Relaxed structures from a DFT study of B on Ga's site next to O on As's site in GaAs (F-43m)

They can include metastable forms, forms that only their symmetry keeps from distorting, and reference structures, such as a clean host or a free molecule. Many lattices were held, and may come from another functional. Learned potentials proposed many of the starting structures, and made any amorphous part.

A supercell with the defect (107 As, 1 B, 107 Ga and 1 O atoms, charge -1), relaxed in r2SCAN:
216
Lattice="0 0 -17.0037 17.0042 0 0 0 -17.0043 0" pbc="T T T"
Ga 5.743 -16.977 -16.986
Ga 8.492 -8.539 -16.999
Ga 5.707 -5.697 -16.987
Ga 11.319 -5.702 -16.993
Ga 14.1 -2.882 -16.955
Ga 8.529 -2.848 -16.989
As 1.319 -15.844 -15.814
As 1.468 -4.093 -15.745
As 7.127 -15.566 -15.565
As 12.752 -15.588 -15.591
As 4.202 -12.845 -15.649
As 15.603 -12.785 -15.607
As 9.926 -12.744 -15.588
As 1.418 -9.932 -15.597
As 7.052 -9.948 -15.592
As 12.775 -9.921 -15.59
As 4.248 -7.082 -15.592
As 9.904 -7.119 -15.577
As 15.614 -7.058 -15.596
As 7.108 -4.265 -15.573
As 9.928 -1.421 -15.573
As 15.546 -1.434 -15.628
As 12.698 -4.289 -15.549
As 4.348 -1.38 -15.541
Ga 0.021 -14.308 -14.299
Ga 2.831 -5.58 -14.258
Ga 5.651 -14.176 -14.18
Ga 11.34 -14.171 -14.173
Ga 2.825 -11.39 -14.206
Ga 14.196 -11.354 -14.181
Ga 8.494 -11.34 -14.171
Ga 0.013 -8.493 -14.183
Ga 5.65 -8.514 -14.167
Ga 11.349 -8.516 -14.166
Ga 14.178 -5.673 -14.165
Ga 0.004 -2.808 -14.23
Ga 2.796 0 -14.23
Ga 8.519 -0.005 -14.154
Ga 14.169 -0.008 -14.186
Ga 8.507 -5.688 -14.15
Ga 5.707 -2.85 -14.141
Ga 11.319 -2.844 -14.136
As 4.223 -15.6 -12.782
As 15.597 -15.608 -12.774
As 1.397 -12.826 -12.821
As 7.072 -12.757 -12.757
As 12.762 -12.754 -12.758
As 4.229 -9.943 -12.767
As 9.917 -9.923 -12.753
As 15.6 -9.917 -12.762
As 1.433 -7.035 -12.803
As 4.248 -4.246 -12.756
As 15.614 -4.241 -12.78
As 1.417 -1.42 -12.77
As 9.928 -15.586 -12.743
As 7.071 -7.094 -12.744
As 12.761 -7.091 -12.747
As 9.904 -4.261 -12.719
As 7.098 -1.416 -12.734
As 12.756 -1.422 -12.748
Ga 14.188 -14.175 -11.351
Ga 0.011 -11.361 -11.369
Ga 2.828 -8.48 -11.358
Ga 2.823 -14.181 -11.349
Ga 8.491 -14.174 -11.335
Ga 5.657 -11.339 -11.336
Ga 11.339 -11.34 -11.339
Ga 8.5 -8.506 -11.332
Ga 14.183 -8.506 -11.332
Ga 0.013 -5.655 -11.345
Ga 5.65 -5.671 -11.324
Ga 11.349 -5.671 -11.322
Ga 2.827 -2.828 -11.337
Ga 8.492 -2.839 -11.299
Ga 14.198 -2.832 -11.342
Ga 0.009 -0.007 -11.339
Ga 5.643 -0.003 -11.345
Ga 11.342 -0.003 -11.323
As 1.417 -15.591 -9.913
As 7.064 -15.588 -9.922
As 12.769 -15.588 -9.92
As 4.238 -12.757 -9.923
As 9.915 -12.753 -9.923
As 15.594 -12.753 -9.928
As 1.414 -9.909 -9.929
As 7.077 -9.919 -9.919
As 12.754 -9.917 -9.921
As 4.229 -7.071 -9.896
As 9.917 -7.085 -9.915
As 15.6 -7.076 -9.921
As 1.418 -4.241 -9.907
As 7.052 -4.246 -9.89
As 12.775 -4.248 -9.917
As 4.239 -1.415 -9.912
As 9.916 -1.415 -9.9
As 15.601 -1.417 -9.909
Ga 14.19 -16.999 -8.488
Ga -0.001 -14.168 -8.493
Ga 5.644 -14.177 -8.49
Ga 11.342 -14.169 -8.513
Ga 2.823 -11.34 -8.498
Ga 8.497 -11.336 -8.502
Ga 14.179 -11.33 -8.508
Ga 0.011 -8.469 -8.477
Ga 5.657 -8.502 -8.499
Ga 11.339 -8.499 -8.498
Ga 8.493 -5.667 -8.498
Ga 14.196 -5.657 -8.485
Ga 0.023 -2.812 -8.465
Ga 5.63 -2.825 -8.46
Ga 11.357 -2.83 -8.499
Ga 2.828 -0.005 -8.472
Ga 8.47 0 -8.49
Ga 2.825 -5.632 -8.448
As 4.229 -15.577 -7.056
As 9.912 -15.584 -7.102
As 15.599 -15.585 -7.07
As 1.421 -12.767 -7.071
As 7.075 -12.75 -7.088
As 12.751 -12.744 -7.094
As 4.238 -9.915 -7.081
As 9.915 -9.915 -7.085
As 15.594 -9.91 -7.085
As 7.072 -7.082 -7.081
As 12.762 -7.08 -7.084
As 9.926 -4.25 -7.094
As 15.603 -4.231 -7.053
As 12.765 -1.413 -7.076
As 1.397 -7.017 -7.012
As 4.201 -4.189 -6.992
As 1.411 -1.388 -7.026
As 7.048 -1.405 -7.047
Ga 11.325 -16.999 -5.683
Ga 8.514 -14.155 -5.683
Ga 14.172 -14.159 -5.679
Ga -0.001 -11.345 -5.67
Ga 5.645 -11.348 -5.661
Ga 11.342 -11.325 -5.669
Ga 2.823 -8.489 -5.657
Ga 8.491 -8.503 -5.664
Ga 14.188 -8.487 -5.663
Ga 5.651 -5.658 -5.662
Ga 11.34 -5.665 -5.667
Ga 8.513 -2.828 -5.681
Ga 5.641 -16.969 -5.609
Ga 0.049 -16.917 -5.577
Ga 2.743 -14.254 -5.584
Ga 14.192 -2.814 -5.634
Ga 0.021 -5.539 -5.53
Ga 2.78 -2.763 -5.503
As 7.123 -15.58 -4.258
As 12.713 -15.558 -4.28
As 4.229 -12.782 -4.262
As 15.599 -12.768 -4.253
As 9.913 -12.736 -4.255
As 7.065 -9.916 -4.25
As 12.769 -9.918 -4.25
As 9.928 -7.095 -4.252
As 7.127 -4.273 -4.272
As 9.924 -1.419 -4.255
As 1.417 -9.925 -4.247
As 4.223 -7.056 -4.238
As 15.597 -7.064 -4.23
As 12.752 -4.247 -4.25
As 15.585 -1.369 -4.228
As 1.57 -15.767 -4.071
As 4.253 -1.333 -4.089
As 1.319 -4.024 -3.994
Ga 14.126 -16.964 -2.874
Ga 0.049 -14.261 -2.921
Ga 5.641 -14.229 -2.87
Ga 5.744 -2.852 -2.861
Ga 11.325 -14.155 -2.839
Ga 2.829 -11.366 -2.829
Ga 14.19 -11.35 -2.839
Ga 8.47 -11.348 -2.834
Ga 0.009 -8.499 -2.827
Ga 5.644 -8.493 -2.831
Ga 11.342 -8.515 -2.831
Ga 8.519 -5.684 -2.829
Ga 14.169 -5.652 -2.825
Ga 2.796 -5.608 -2.834
Ga 11.34 -2.831 -2.826
Ga 8.518 -0.006 -2.828
Ga 16.928 -2.387 -2.399
B 3.423 -0.532 -2.302
As 4.253 -15.749 -1.501
As 15.585 -15.61 -1.465
As 4.348 -4.297 -1.454
O 2.769 -1.333 -1.5
As 9.924 -15.583 -1.415
As 1.411 -12.812 -1.446
As 7.048 -12.791 -1.429
As 12.765 -12.762 -1.421
As 4.239 -9.926 -1.419
As 9.915 -9.938 -1.419
As 15.601 -9.929 -1.417
As 1.417 -7.068 -1.414
As 7.098 -7.104 -1.418
As 12.756 -7.09 -1.412
As 9.928 -4.264 -1.413
As 15.546 -4.21 -1.4
As 7.126 -1.434 -1.401
As 12.751 -1.417 -1.417
Ga 16.928 -0.436 -0.448
Ga 2.78 -14.335 -0.071
Ga 3.101 -2.709 -0.126
Ga 8.513 -14.158 -0.006
Ga 14.192 -14.205 -0.02
Ga 0.023 -11.374 -0.022
Ga 5.631 -11.378 -0.009
Ga 11.357 -11.339 -0.004
Ga 2.827 -8.501 -0.006
Ga 14.198 -8.496 -0.002
Ga 0.004 -5.608 -0.026
Ga 11.34 -0.007 -0.003
